Relaxed point defects in VW3Ni4O16 (P2)

Each is one defect in a periodic cell, named by the atoms that it adds and removes. Nearby atoms may have rearranged, and its site needn't be the most stable one. Unless it was free, the lattice is the bulk crystal's, which may come from another functional.

One O vacancy (Ni16O63V4W12, net moment 0.5 μB), relaxed in r2SCAN:
95
Lattice="-9.071 0 -4.8743 -0.0392 -5.6087 -9.7396 8.9926 -22.4347 -14.605" pbc="T T T"
O -1.091 -23.031 -25.222
O 3.28 -25.916 -25.089
Ni 2.171 -24.431 -24.379
O 5.636 -25.923 -23.57
O 1.001 -23.101 -23.553
O -1.057 -21.806 -22.834
O 3.255 -24.593 -22.656
W 0.003 -23.342 -22.08
W 4.433 -23.459 -21.906
O 5.634 -24.55 -21.129
O 0.839 -21.833 -21.006
O 3.422 -23.042 -20.344
O -1.099 -17.428 -20.346
O -1.219 -20.379 -20.203
O 3.154 -20.316 -20.148
V -0.427 -21.787 -19.633
Ni 6.775 -24.35 -19.471
W 4.429 -21.419 -19.47
Ni -2.265 -18.773 -19.486
Ni 2.207 -18.635 -19.484
O 5.628 -20.304 -18.725
O -3.425 -14.739 -18.705
O 5.449 -23.035 -18.597
O 0.96 -17.428 -18.618
O 3.433 -21.823 -17.883
O -1.053 -16.184 -17.93
O 3.262 -18.967 -17.808
O -1.214 -18.938 -17.81
Ni 6.795 -20.508 -17.058
W 4.481 -17.845 -17.052
Ni 2.234 -20.538 -16.957
W -0.048 -17.763 -17.044
Ni -2.262 -14.903 -17.05
W -4.59 -12.244 -17.047
O 1.131 -18.972 -16.346
O 5.651 -18.97 -16.284
O -3.406 -13.357 -16.278
O 5.487 -21.829 -16.165
O 0.925 -16.17 -16.175
O 3.455 -17.457 -15.486
O -1.066 -11.793 -15.479
O -1.193 -14.682 -15.382
O 3.265 -14.707 -15.366
O -5.782 -9.076 -15.368
V -0.074 -15.738 -14.669
W 4.438 -15.838 -14.607
Ni 2.149 -13.166 -14.589
Ni -2.261 -13.142 -14.61
W -4.572 -10.171 -14.613
Ni -6.928 -7.512 -14.609
O 1.07 -14.74 -13.861
O -3.375 -9.076 -13.839
O -8.11 -6.09 -13.762
O 5.475 -17.46 -13.725
O -3.556 -11.827 -13.741
O 0.971 -11.834 -13.72
O 3.436 -16.225 -13.04
O -1.015 -10.558 -13.042
O -5.772 -7.74 -12.951
O 3.285 -13.369 -12.901
O -1.218 -13.323 -12.923
W -0.037 -12.161 -12.161
Ni -2.212 -9.302 -12.175
W -4.58 -6.645 -12.171
Ni 2.113 -14.904 -12.147
O -3.406 -7.779 -11.416
O 5.464 -16.183 -11.297
O 1.12 -13.331 -11.345
O -3.565 -10.616 -11.307
O 0.939 -10.561 -11.295
O -8.089 -4.949 -11.294
O 3.492 -11.808 -10.611
O -1.214 -6.268 -10.627
O -5.572 -6.236 -10.605
O -1.181 -9.122 -10.494
V -0.051 -10.164 -9.725
Ni -2.303 -7.638 -9.724
W -4.526 -4.618 -9.723
O 1.083 -9.096 -8.995
O -7.93 -3.506 -8.984
O -3.537 -6.247 -8.869
O 3.489 -10.605 -8.186
O -5.558 -5.004 -8.172
O -1.013 -4.907 -8.207
O -1.192 -7.665 -8.064
Ni 2.166 -9.291 -7.328
W -0.013 -6.524 -7.27
Ni -6.901 -3.693 -7.297
Ni -2.22 -3.65 -7.276
O 1.164 -7.7 -6.562
O -7.93 -2.06 -6.548
O -3.533 -4.986 -6.43
O -1.137 -3.491 -5.596
V 0 -4.545 -4.878
O -1.167 -2.098 -3.185
